Relaxed structures from a DFT study of SiH3Cl adsorbed on Si-terminated Mo5Si3(110)

They can include metastable forms and reference structures, such as a clean host or a free molecule. Learned potentials proposed many of the starting structures, and made any amorphous part.

A slab (ClH3Mo30Si25), relaxed in rev-vdW-DF2 with the first 21 atoms held:
59
Lattice="10.0396 0 0 -0.743 10.012 0 0 0 22.5" pbc="T T F"
Si 9.141 0.834 6
Si 7.344 2.503 6
Si 5.547 4.172 6
Si 3.75 5.84 6
Si 1.953 7.509 6
Si 0.156 9.178 6
Mo 6.842 0.161 7.01
Mo 1.4 1.508 7.01
Mo 3.248 3.498 7.01
Mo 7.846 4.845 7.01
Mo -0.346 6.835 7.01
Mo 4.251 8.183 7.01
Si 4.121 0.834 7.129
Si 0.527 4.172 7.129
Si 6.973 7.509 7.129
Mo 8.93 2.409 8.058
Mo 5.758 2.597 8.058
Mo 5.335 5.746 8.058
Mo 2.164 5.935 8.058
Mo 1.741 9.083 8.058
Mo 8.61 9.272 8.058
Mo 5.007 0.015 9.414
Si 0.784 0.85 9.397
Si 7.468 0.842 9.377
Si 3.869 4.155 9.397
Si 7.22 4.166 9.378
Mo -0.358 4.991 9.416
Mo 7.853 6.687 9.426
Si 0.273 7.513 9.374
Si 3.632 7.504 9.373
Mo 6.093 8.332 9.425
Mo 3.23 1.653 9.46
Mo 1.418 3.356 9.462
Mo 8.972 2.395 10.745
Mo 5.721 2.612 10.745
Mo 5.337 5.749 10.715
Mo 2.163 5.915 10.731
Mo 1.744 9.099 10.729
Mo 8.609 9.272 10.717
Mo 6.813 0.157 11.716
Mo 7.873 4.85 11.721
Mo -0.358 6.795 11.716
Mo 4.263 8.225 11.712
Si 4.149 0.821 11.802
Si 0.499 4.186 11.808
Si 6.972 7.51 11.828
Mo 1.39 1.444 11.941
Mo 3.261 3.564 11.938
Si 7.344 2.503 12.732
Si 1.952 7.511 12.728
Si 9.071 0.797 12.799
Si 5.611 4.212 12.798
Si 3.809 5.936 12.771
Si 0.095 9.086 12.773
H 1.664 0.935 13.626
H 3.003 3.968 13.672
Si 2.264 2.507 14.053
H 1.276 3.114 14.99
Cl 3.671 1.621 15.327

A slab (ClH3Mo30Si25), relaxed in rev-vdW-DF2 with the first 21 atoms held:
59
Lattice="10.0396 0 0 -0.743 10.012 0 0 0 22.5" pbc="T T F"
Si 9.141 0.834 6
Si 7.344 2.503 6
Si 5.547 4.172 6
Si 3.75 5.84 6
Si 1.953 7.509 6
Si 0.156 9.178 6
Mo 6.842 0.161 7.01
Mo 1.4 1.508 7.01
Mo 3.248 3.498 7.01
Mo 7.846 4.845 7.01
Mo -0.346 6.835 7.01
Mo 4.251 8.183 7.01
Si 4.121 0.834 7.129
Si 0.527 4.172 7.129
Si 6.973 7.509 7.129
Mo 8.93 2.409 8.058
Mo 5.758 2.597 8.058
Mo 5.335 5.746 8.058
Mo 2.164 5.935 8.058
Mo 1.741 9.083 8.058
Mo 8.61 9.272 8.058
Mo 5.001 0.008 9.426
Si 0.773 0.833 9.374
Si 7.465 0.837 9.377
Mo 3.236 1.652 9.426
Mo 1.407 3.349 9.413
Si 3.872 4.175 9.378
Si 7.225 4.183 9.412
Mo -0.368 4.987 9.445
Si 0.268 7.494 9.386
Si 3.63 7.5 9.377
Mo 6.087 8.323 9.422
Mo 7.854 6.68 9.452
Mo 5.738 2.579 10.705
Mo 2.14 5.946 10.732
Mo 1.744 9.075 10.725
Mo 8.604 9.257 10.721
Mo 8.915 2.438 10.755
Mo 5.373 5.731 10.754
Mo 6.824 0.104 11.715
Mo 1.408 1.546 11.711
Mo 3.207 3.482 11.717
Mo 4.272 8.187 11.724
Si 4.115 0.826 11.834
Si 0.531 4.175 11.783
Si 6.97 7.501 11.81
Mo 7.812 4.784 11.941
Mo -0.334 6.867 11.899
Si 9.134 0.819 12.736
Si 3.733 5.832 12.736
Si 7.264 2.396 12.768
Si 5.465 4.097 12.786
Si 2.003 7.542 12.822
Si 0.196 9.263 12.759
H 9.066 7.316 13.464
Si 0.071 6.055 14.246
H 1.021 4.916 14.497
Cl 8.202 4.956 14.537
H 0.091 6.936 15.453
